Relaxed surfaces of PbTcO3 (P31c)

Miller indices refer to the conventional cell with roughly a = 5.7 Å, c = 9.6 Å. A slab's termination, or an adsorbate's site, needn't be the most stable one. Unless it was free, the lattice is the bulk crystal's, which may come from another functional.

A (10-10) slab with CO added as an adsorbate (1 C, 49 O, 16 Pb and 16 Tc atoms), relaxed in r2SCAN with the first 24 atoms held:
82
Lattice="5.7364 9.5758 0 -5.7364 9.5758 0 0 0 24.4082" pbc="T T F"
Pb -2.874 7.914 5.976
Pb 2.855 7.902 5.978
O -0.373 9.018 6.183
O 5.39 9.019 6.179
O 1.108 6.438 6.643
O 1.114 16.011 6.65
O -1.53 6.669 7.285
O -1.527 16.246 7.282
Pb -0.194 1.466 7.359
Pb -0.199 11.041 7.363
Tc 0.062 7.841 7.608
Tc 0.067 17.417 7.606
O -2.494 11.374 7.759
O 3.244 11.378 7.758
Tc -0.019 5.281 7.868
Tc -0.019 14.856 7.868
O -3.81 8.703 7.959
O 1.919 8.709 7.954
O 1.436 4.168 8.375
O 1.437 13.745 8.378
O -0.965 9.201 8.724
O 4.769 9.203 8.716
O -1.424 4.244 8.761
O -1.425 13.817 8.759
Tc -2.809 9.988 9.173
Tc 2.927 9.995 9.177
O 0.277 6.541 9.274
Tc -2.928 12.661 9.256
Tc 2.813 12.659 9.257
O 0.267 16.119 9.277
Pb -2.879 6.578 9.419
Pb 2.861 6.587 9.448
O -4.39 11.136 9.566
O 1.354 11.147 9.579
O -1.78 11.299 10.287
O 3.95 11.305 10.282
O -3.185 8.8 10.805
O 2.573 8.802 10.826
Pb -5.683 9.545 10.848
Pb 0.054 9.593 10.888
Pb 0.07 4.714 11.043
O -3.174 13.595 11.086
O 2.549 13.586 11.111
Pb 0.085 14.283 11.051
O -1.769 6.519 11.602
O -1.794 16.109 11.633
O 1.367 6.348 12.306
O 1.36 15.927 12.332
Pb -2.822 11.337 12.503
Pb 2.792 11.408 12.511
O 0.324 1.749 12.635
Tc -2.915 7.874 12.631
Tc -2.79 5.223 12.729
Tc 2.932 5.19 12.713
Tc 2.798 7.9 12.661
O 0.316 11.311 12.672
O -1.448 9.049 13.121
O -0.961 4.392 13.167
O 4.314 9.023 13.174
O -0.958 13.987 13.167
O -4.29 8.944 13.525
O 1.447 8.903 13.558
Tc -0.007 0.489 14.038
O 1.915 3.948 13.969
O 1.945 13.533 13.966
O -2.445 6.609 14.135
O 3.241 6.595 14.121
Tc -0.03 9.977 14.184
Tc 0.08 3.035 14.288
Tc 0.102 12.647 14.291
Pb -0.144 6.227 14.51
Pb -0.203 15.839 14.529
O 4.224 11.449 14.627
O -1.485 11.48 14.622
O -4.598 11.224 15.238
O 1.165 11.264 15.18
O -0.448 4.186 15.725
O -0.422 13.82 15.71
C -0.435 9.095 15.906
Pb -2.812 12.746 15.934
Pb 3.002 12.804 15.951
O -0.691 8.758 16.972

A (10-10) slab with H2O added as an adsorbate (2 H, 49 O, 16 Pb and 16 Tc atoms), relaxed in r2SCAN with the first 24 atoms held:
83
Lattice="5.7364 9.5758 0 -5.7364 9.5758 0 0 0 24.4082" pbc="T T F"
Pb -2.874 7.914 5.976
Pb 2.855 7.902 5.978
O -0.373 9.018 6.183
O 5.39 9.019 6.179
O 1.108 6.438 6.643
O 1.114 16.011 6.65
O -1.53 6.669 7.285
O -1.527 16.246 7.282
Pb -0.194 1.466 7.359
Pb -0.199 11.041 7.363
Tc 0.062 7.841 7.608
Tc 0.067 17.417 7.606
O -2.494 11.374 7.759
O 3.244 11.378 7.758
Tc -0.019 5.281 7.868
Tc -0.019 14.856 7.868
O -3.81 8.703 7.959
O 1.919 8.709 7.954
O 1.436 4.168 8.375
O 1.437 13.745 8.378
O -0.965 9.201 8.724
O 4.769 9.203 8.716
O -1.424 4.244 8.761
O -1.425 13.817 8.759
Tc -2.811 9.991 9.178
Tc 2.927 9.991 9.171
O 0.277 6.542 9.277
Tc -2.927 12.659 9.253
Tc 2.809 12.661 9.257
O 0.268 16.117 9.279
Pb -2.878 6.583 9.441
Pb 2.859 6.586 9.434
O -4.384 11.143 9.574
O 1.348 11.137 9.572
O -1.784 11.306 10.282
O 3.951 11.298 10.287
O -3.166 8.808 10.818
O 2.544 8.79 10.802
Pb 0.066 9.522 10.849
Pb -5.672 9.535 10.867
Pb 0.076 4.704 11.057
O -3.191 13.583 11.121
O 2.555 13.592 11.092
Pb 0.06 14.293 11.053
O -1.778 6.515 11.633
O -1.785 16.079 11.628
O 1.359 15.928 12.311
O 1.349 6.343 12.354
Pb 2.878 11.348 12.48
Pb -2.895 11.373 12.467
O 0.314 1.758 12.63
Tc 2.814 7.869 12.648
O 0.293 11.319 12.64
Tc -2.811 5.198 12.717
Tc 2.931 5.203 12.749
Tc -2.925 7.881 12.658
O 4.302 9.072 13.092
O -0.965 4.385 13.175
O -1.409 9.007 13.171
O -0.977 13.954 13.177
O -4.297 8.962 13.539
O 1.452 8.95 13.552
O 1.914 3.926 13.992
O 1.893 13.522 13.96
Tc -0.025 0.493 14.077
O -2.499 6.575 14.15
Tc -0.011 10.061 14.054
O 3.282 6.604 14.155
Tc 0.069 3.04 14.313
Tc 0.062 12.607 14.303
Pb -0.213 6.248 14.519
Pb -0.153 15.811 14.525
O -1.529 11.433 14.636
O 4.195 11.456 14.642
O -4.673 11.219 15.343
O 1.117 11.22 15.268
O -0.468 4.217 15.727
O -0.449 13.767 15.735
Pb -2.788 12.754 15.945
Pb 2.905 12.813 15.917
O 5.214 9.051 16.023
H 4.269 9.235 16.125
H -0.051 0.174 16.516

A (10-10) slab with H2O added as an adsorbate (2 H, 49 O, 16 Pb and 16 Tc atoms), relaxed in r2SCAN with the first 24 atoms held:
83
Lattice="5.7364 9.5758 0 -5.7364 9.5758 0 0 0 24.4082" pbc="T T F"
Pb -2.874 7.914 5.976
Pb 2.855 7.902 5.978
O -0.373 9.018 6.183
O 5.39 9.019 6.179
O 1.108 6.438 6.643
O 1.114 16.011 6.65
O -1.53 6.669 7.285
O -1.527 16.246 7.282
Pb -0.194 1.466 7.359
Pb -0.199 11.041 7.363
Tc 0.062 7.841 7.608
Tc 0.067 17.417 7.606
O -2.494 11.374 7.759
O 3.244 11.378 7.758
Tc -0.019 5.281 7.868
Tc -0.019 14.856 7.868
O -3.81 8.703 7.959
O 1.919 8.709 7.954
O 1.436 4.168 8.375
O 1.437 13.745 8.378
O -0.965 9.201 8.724
O 4.769 9.203 8.716
O -1.424 4.244 8.761
O -1.425 13.817 8.759
Tc -2.807 9.989 9.165
Tc 2.922 9.991 9.175
O 0.268 6.537 9.279
Tc -2.929 12.662 9.261
Tc 2.809 12.65 9.254
O 0.286 16.119 9.275
Pb -2.877 6.554 9.398
Pb 2.848 6.575 9.438
O -4.39 11.136 9.564
O 1.359 11.159 9.564
O -1.793 11.293 10.291
O 3.946 11.3 10.289
O -3.188 8.748 10.769
O 2.599 8.794 10.793
Pb -5.715 9.578 10.849
Pb 0.051 9.596 10.913
Pb 0.045 4.722 11.07
O -3.171 13.609 11.067
O 2.554 13.604 11.142
Pb 0.066 14.346 11.088
O -1.791 6.489 11.65
O -1.755 16.08 11.627
O 1.372 6.359 12.257
O 1.393 15.928 12.371
Pb -2.849 11.335 12.533
Pb 2.8 11.342 12.536
Tc -2.938 7.921 12.554
Tc 2.821 7.885 12.616
O 0.256 1.765 12.651
Tc -2.795 5.15 12.733
Tc 2.918 5.186 12.695
O 0.308 11.363 12.665
O -1.446 9.126 12.992
O -1.012 4.356 13.207
O 4.311 9.024 13.167
O -0.976 13.992 13.208
O -4.284 8.994 13.47
O 1.438 8.96 13.474
O 1.91 3.934 13.933
Tc -0.019 0.498 14.046
O 1.919 13.509 14.013
Tc -0.045 9.998 14.141
O 3.156 6.567 14.159
O -2.383 6.675 14.199
Tc 0.057 3.081 14.319
Tc 0.052 12.612 14.307
Pb 0.15 6.343 14.59
O -1.536 11.447 14.642
Pb -0.339 15.784 14.617
O 4.214 11.445 14.674
H -2.915 6.828 14.988
O -4.615 11.228 15.249
O 1.107 11.219 15.295
O -0.438 8.691 15.636
O -0.456 13.802 15.749
O -0.231 4.263 15.754
Pb -2.886 12.699 15.95
Pb 2.832 12.62 15.961
H 0.098 8.95 16.395

A (10-10) slab with H2O added as an adsorbate (2 H, 49 O, 16 Pb and 16 Tc atoms), relaxed in r2SCAN with the first 24 atoms held:
83
Lattice="5.7364 9.5758 0 -5.7364 9.5758 0 0 0 24.4082" pbc="T T F"
Pb -2.874 7.914 5.976
Pb 2.855 7.902 5.978
O -0.373 9.018 6.183
O 5.39 9.019 6.179
O 1.108 6.438 6.643
O 1.114 16.011 6.65
O -1.53 6.669 7.285
O -1.527 16.246 7.282
Pb -0.194 1.466 7.359
Pb -0.199 11.041 7.363
Tc 0.062 7.841 7.608
Tc 0.067 17.417 7.606
O -2.494 11.374 7.759
O 3.244 11.378 7.758
Tc -0.019 5.281 7.868
Tc -0.019 14.856 7.868
O -3.81 8.703 7.959
O 1.919 8.709 7.954
O 1.436 4.168 8.375
O 1.437 13.745 8.378
O -0.965 9.201 8.724
O 4.769 9.203 8.716
O -1.424 4.244 8.761
O -1.425 13.817 8.759
Tc -2.807 9.993 9.166
Tc 2.92 9.988 9.176
Tc 2.813 12.651 9.25
O 0.262 6.534 9.282
Tc -2.93 12.661 9.262
O 0.29 16.119 9.272
Pb -2.878 6.561 9.401
Pb 2.852 6.569 9.441
O -4.394 11.136 9.56
O 1.36 11.161 9.568
O -1.796 11.297 10.293
O 3.945 11.299 10.287
O -3.187 8.748 10.766
O 2.593 8.804 10.802
Pb -5.713 9.586 10.848
Pb 0.045 9.603 10.909
O -3.173 13.625 11.048
Pb 0.029 4.728 11.082
Pb 0.075 14.317 11.07
O 2.564 13.592 11.153
O -1.756 16.091 11.629
O -1.794 6.491 11.667
O 1.368 6.35 12.254
O 1.388 15.922 12.358
Pb 2.816 11.353 12.514
O 0.203 1.769 12.65
Tc -2.951 7.923 12.554
Tc 2.811 7.884 12.622
Pb -2.883 11.326 12.558
Tc -2.802 5.152 12.746
Tc 2.921 5.182 12.678
O 0.318 11.351 12.664
O -1.457 9.119 13.002
O -1.02 4.38 13.248
O 4.287 9.027 13.182
O -0.971 13.977 13.176
O 1.414 8.937 13.491
O -4.306 8.997 13.462
O 1.95 3.885 13.895
O 1.897 13.5 14.008
Tc -0.038 0.503 14.053
Tc -0.064 9.989 14.141
O 3.161 6.556 14.152
O -2.411 6.674 14.21
Tc 0.074 3.088 14.329
Tc 0.034 12.604 14.294
Pb 0.143 6.377 14.58
O -1.555 11.445 14.624
Pb -0.335 15.787 14.584
O 4.223 11.466 14.708
H -2.948 6.812 14.998
O -4.602 11.221 15.229
O 1.073 11.212 15.321
O -0.479 8.699 15.64
O -0.477 13.801 15.727
O -0.064 4.284 15.763
Pb 2.774 12.585 15.966
Pb -2.896 12.73 15.952
H 0.013 8.985 16.418

A (10-10) slab (48 O, 16 Pb and 16 Tc atoms), relaxed in r2SCAN with the first 24 atoms held:
80
Lattice="5.7364 9.5758 0 -5.7364 9.5758 0 0 0 24.4082" pbc="T T F"
Pb -2.874 7.914 5.976
Pb 2.855 7.902 5.978
O -0.373 9.018 6.183
O 5.39 9.019 6.179
O 1.108 6.438 6.643
O 1.114 16.011 6.65
O -1.53 6.669 7.285
O -1.527 16.246 7.282
Pb -0.194 1.466 7.359
Pb -0.199 11.041 7.363
Tc 0.062 7.841 7.608
Tc 0.067 17.417 7.606
O -2.494 11.374 7.759
O 3.244 11.378 7.758
Tc -0.019 5.281 7.868
Tc -0.019 14.856 7.868
O -3.81 8.703 7.959
O 1.919 8.709 7.954
O 1.436 4.168 8.375
O 1.437 13.745 8.378
O -0.965 9.201 8.724
O 4.769 9.203 8.716
O -1.424 4.244 8.761
O -1.425 13.817 8.759
Tc -2.811 9.991 9.178
Tc 2.925 9.993 9.173
O 0.273 6.543 9.277
Tc -2.927 12.662 9.256
Tc 2.811 12.661 9.256
O 0.268 16.118 9.279
Pb -2.88 6.582 9.434
Pb 2.861 6.584 9.44
O -4.388 11.136 9.576
O 1.349 11.138 9.578
O -1.784 11.304 10.284
O 3.953 11.301 10.283
O -3.181 8.799 10.809
O 2.556 8.797 10.805
Pb -5.673 9.518 10.846
Pb 0.067 9.515 10.85
Pb 0.064 4.732 11.065
O -3.181 13.587 11.104
O 2.556 13.585 11.107
Pb 0.066 14.303 11.064
O -1.783 6.514 11.628
O -1.783 16.09 11.628
O 1.349 6.349 12.335
O 1.348 15.924 12.335
Pb -2.878 11.369 12.473
Pb 2.859 11.371 12.473
O 0.269 1.754 12.632
O 0.272 11.331 12.634
Tc -2.811 5.206 12.737
Tc 2.925 5.205 12.736
Tc -2.926 7.872 12.655
Tc 2.81 7.873 12.656
O -1.425 9.031 13.15
O -0.965 4.414 13.193
O 4.311 9.03 13.151
O -0.965 13.99 13.191
O -4.301 8.956 13.535
O 1.436 8.957 13.535
Tc -0.019 0.492 14.043
O 1.922 3.92 13.956
Tc -0.019 10.069 14.044
O 1.922 13.496 13.957
O -2.492 6.589 14.154
O 3.243 6.588 14.154
Tc 0.064 3.052 14.304
Tc 0.063 12.628 14.304
Pb -0.198 6.25 14.554
O -1.529 11.456 14.627
O 4.208 11.456 14.628
Pb -0.198 15.827 14.553
O -4.627 11.224 15.265
O 1.109 11.225 15.266
O -0.366 4.227 15.731
O -0.369 13.804 15.731
Pb -2.875 12.698 15.935
Pb 2.862 12.698 15.935
